Relaxed point defects in Y5Sb3 (P63/mcm)

Each is one defect in a periodic cell, named by the atoms that it adds and removes. Nearby atoms may have rearranged, and its site needn't be the most stable one. Unless it was free, the lattice is the bulk crystal's, which may come from another functional.

One Y vacancy (Sb18Y29), relaxed in PBEsol:
47
Lattice="8.8744 0 -6.2299 -4.4372 7.6855 -6.2299 4.4372 7.6855 6.2299" pbc="T T T"
Sb 7.129 2.985 -7.762
Y 5.54 5.787 -7.773
Sb -0.985 7.677 -7.779
Y 2.244 7.691 -7.779
Y 5.549 9.6 -7.804
Sb 7.129 12.391 -7.827
Y 0 5.124 -6.189
Y 0.029 10.23 -6.23
Y 7.782 1.904 -4.687
Sb 6.149 4.682 -4.697
Y 3.335 5.766 -4.656
Y -2.223 7.691 -4.656
Y 6.633 7.68 -4.687
Sb 9.854 7.705 -4.697
Y 3.336 9.583 -4.681
Sb 6.157 10.68 -4.681
Sb 1.733 12.385 -4.681
Y 7.782 13.469 -4.681
Sb 1.708 3.001 -4.633
Sb 0.984 7.664 -4.633
Y 8.874 5.124 -3.316
Y 4.437 2.558 -3.115
Y 0.003 10.249 -3.115
Y 8.871 10.249 -3.115
Y 4.437 12.809 -3.115
Y 0 5.124 -2.914
Sb 7.167 3.001 -1.597
Y 5.54 5.766 -1.574
Sb 7.89 7.664 -1.597
Y 11.098 7.691 -1.574
Y 1.093 1.904 -1.543
Sb 2.725 4.682 -1.533
Sb -0.98 7.705 -1.533
Y 2.242 7.68 -1.543
Y 5.539 9.583 -1.549
Sb 2.718 10.68 -1.549
Sb 7.141 12.385 -1.549
Y 1.092 13.469 -1.549
Y 8.874 5.124 -0.041
Y 8.845 10.23 0
Y 0 10.281 0
Sb 1.745 2.985 1.533
Y 3.335 5.787 1.543
Y 6.631 7.691 1.549
Sb 9.859 7.677 1.549
Y 3.326 9.6 1.574
Sb 1.745 12.391 1.597
